Relaxed structures: InAs/In0.25Al0.75As0.1875Sb0.8125 on In0.875Al0.125As(001)

Each layer is strained to the substrate's lattice, and an alloy is one quasirandom cell.

Bulk In0.25Al0.75As0.1875Sb0.8125, strained in its (001) plane (12 Al, 3 As, 4 In and 13 Sb atoms), relaxed in r2SCAN+rVV10:
32
Lattice="8.5334 0 0 0 8.5334 0 0 0 12.5611" pbc="T T T"
Al 4.255 4.413 0.64
Al 0.003 4.318 0.736
Al 4.177 8.395 0.756
In 0.081 8.485 0.85
Sb 2.154 4.365 2.251
Sb 6.376 4.38 2.269
As 2.255 8.42 2.323
Sb 6.29 8.431 2.344
In 2.171 2.056 3.832
Al 2.159 6.484 3.845
In 6.381 2.141 3.952
Al 6.396 6.403 3.974
Sb 0.041 6.437 5.468
Sb 4.243 6.424 5.489
Sb 0.049 2.095 5.656
Sb 4.229 2.098 5.677
Al 0 4.328 7.086
Al 4.266 4.311 7.063
Al 0.1 8.461 7.201
Al 4.177 8.472 7.182
Sb 2.157 4.388 8.6
As 2.155 8.398 8.614
Sb 6.371 4.304 8.673
Sb 6.387 8.498 8.678
In 2.153 2.05 10.099
Al 6.368 2.124 10.208
Al 2.244 6.488 10.193
Al 6.267 6.415 10.303
Sb 0.024 6.359 11.646
As 4.22 6.445 11.739
Sb 8.48 2.18 11.773
Sb 4.305 2.101 11.859

A superlattice of the two layers (17 Al, 28 As, 31 In and 20 Sb atoms), relaxed in r2SCAN:
96
Lattice="8.5334 0 0 0 8.5334 0 0 0 37.2735" pbc="T T T"
In 0.037 4.301 0.767
In 0.001 8.505 0.796
In 4.274 8.483 0.835
In 4.236 4.318 0.851
As 6.425 4.29 2.31
As 2.126 8.514 2.349
As 6.416 8.512 2.349
As 2.113 4.29 2.375
In 6.409 2.145 3.847
In 2.13 2.127 3.87
In 2.125 6.409 3.915
In 6.414 6.39 3.893
As 4.275 2.136 5.391
As 8.53 2.134 5.403
As 4.275 6.397 5.419
As 8.53 6.399 5.439
In 4.271 0.007 6.938
In 8.53 0.009 6.947
In 4.268 4.259 6.945
In 0 4.257 6.953
As 2.134 0.001 8.473
As 6.4 0.001 8.475
As 2.135 4.262 8.481
As 6.399 4.262 8.482
In 2.129 2.129 10.012
In 6.401 2.127 10.008
In 2.128 6.4 10.011
In 6.402 6.402 10.008
As 4.267 2.12 11.53
As 8.528 2.13 11.545
As 4.268 6.406 11.536
As 8.528 6.397 11.555
In 4.278 4.258 13.043
In 4.262 0 13.078
In 8.53 0.003 13.086
In 8.514 4.257 13.088
As 2.133 0.008 14.617
As 6.391 0.009 14.617
As 2.152 4.25 14.567
As 6.372 4.248 14.622
In 2.155 2.153 16.139
In 2.151 6.373 16.095
In 6.37 6.402 16.13
In 6.365 2.121 16.181
As 0.009 6.311 17.603
As 0.012 2.208 17.66
As 4.243 6.408 17.704
As 4.238 2.11 17.766
Al 4.264 4.282 19.017
Al 8.526 4.281 18.987
In 0.085 8.504 19.081
Al 4.165 8.502 19.078
Sb 2.119 4.347 20.544
Sb 6.408 4.333 20.575
As 2.229 8.446 20.605
Sb 6.31 8.47 20.608
In 2.139 2.06 22.131
Al 2.154 6.489 22.1
Al 6.401 6.41 22.205
In 6.412 2.13 22.276
Sb 0.035 6.443 23.721
Sb 4.25 6.428 23.728
Sb 4.224 2.097 23.943
Sb 0.058 2.095 23.979
Al 4.27 4.319 25.312
Al 0 4.348 25.355
Al 4.178 8.467 25.432
Al 0.101 8.446 25.473
Sb 6.369 4.31 26.927
Sb 2.164 4.397 26.853
As 2.161 8.394 26.863
Sb 6.384 8.496 26.93
In 2.155 2.05 28.339
Al 2.248 6.496 28.439
Al 6.371 2.125 28.453
Al 6.269 6.418 28.55
Sb 0.029 6.368 29.884
Sb 8.484 2.174 30.015
As 4.221 6.454 29.97
Sb 4.308 2.1 30.096
Al 4.246 4.423 31.413
Al 0.016 4.322 31.518
Al 4.187 8.392 31.551
In 0.074 8.483 31.665
Sb 2.163 4.374 33.038
Sb 6.371 4.406 33.01
As 2.267 8.418 33.111
Sb 6.279 8.423 33.162
In 2.202 2.058 34.606
Al 2.169 6.49 34.64
In 6.356 2.189 34.693
Al 6.389 6.372 34.774
Sb 0.047 6.42 36.226
Sb 0.035 2.122 36.337
Sb 4.24 6.392 36.282
Sb 4.25 2.141 36.453
